Relaxed point defects in LiCu3TiSe4 (P-43m)

Each is one defect in a periodic cell, named by the atoms that it adds and removes. Nearby atoms may have rearranged, and its site needn't be the most stable one. Unless it was free, the lattice is the bulk crystal's, which may come from another functional.

One Se vacancy (Cu24Li8Se31Ti8), relaxed in r2SCAN:
71
Lattice="11.4148 0 0 0 11.4148 0 11.4148 11.4148 11.4148" pbc="T T T"
Cu 8.626 2.828 0.001
Cu 2.828 8.626 0.001
Li 0.217 0.217 0.217
Cu 2.392 2.392 0.483
Se 10.116 4.127 1.439
Se 9.951 9.951 1.387
Se 4.127 10.116 1.439
Se 7.215 1.478 1.478
Se 4.25 4.25 1.485
Se 1.478 7.215 1.478
Se 7.17 7.17 1.464
Cu 11.898 2.392 2.392
Cu 2.392 11.898 2.392
Ti 8.668 2.829 2.829
Cu 8.668 5.683 2.79
Ti 8.575 8.575 2.811
Cu 11.415 8.626 2.828
Ti 2.829 8.668 2.829
Cu 5.683 8.668 2.79
Cu 8.626 11.415 2.828
Cu 5.773 2.875 2.875
Cu 2.875 5.773 2.875
Ti 2.952 2.952 2.952
Se 12.854 10.116 4.127
Se 10.116 12.854 4.127
Se 7.308 4.228 4.228
Se 12.9 4.25 4.25
Se 9.972 7.199 4.198
Se 4.228 7.308 4.228
Se 7.199 9.972 4.198
Se 4.25 12.9 4.25
Li 5.641 5.641 5.641
Li 11.399 5.702 5.702
Cu 8.53 8.53 5.669
Cu 14.205 8.668 5.683
Li 5.702 11.399 5.702
Cu 8.668 14.205 5.683
Li 11.414 11.414 5.764
Cu 14.29 14.29 5.773
Se 7.135 7.135 7.135
Se 9.912 9.912 7.144
Se 12.879 7.17 7.17
Se 15.613 9.972 7.199
Se 7.17 12.879 7.17
Se 12.892 12.892 7.215
Se 9.972 15.613 7.199
Se 15.643 15.643 7.308
Ti 8.525 8.525 8.525
Cu 11.383 8.541 8.541
Cu 17.084 8.53 8.53
Cu 8.541 11.383 8.541
Cu 8.53 17.084 8.53
Ti 14.226 8.575 8.575
Cu 14.243 11.415 8.626
Ti 8.575 14.226 8.575
Cu 11.415 14.243 8.626
Ti 14.244 14.244 8.668
Cu 17.098 14.205 8.668
Cu 14.205 17.098 8.668
Se 18.559 9.912 9.912
Se 9.912 18.559 9.912
Se 12.802 9.951 9.951
Se 9.951 12.802 9.951
Se 18.614 15.613 9.972
Se 15.613 18.614 9.972
Se 15.542 12.854 10.116
Se 12.854 15.542 10.116
Li 17.178 11.414 11.414
Li 17.117 17.117 11.399
Li 11.414 17.178 11.414
Cu 19.956 19.956 11.383
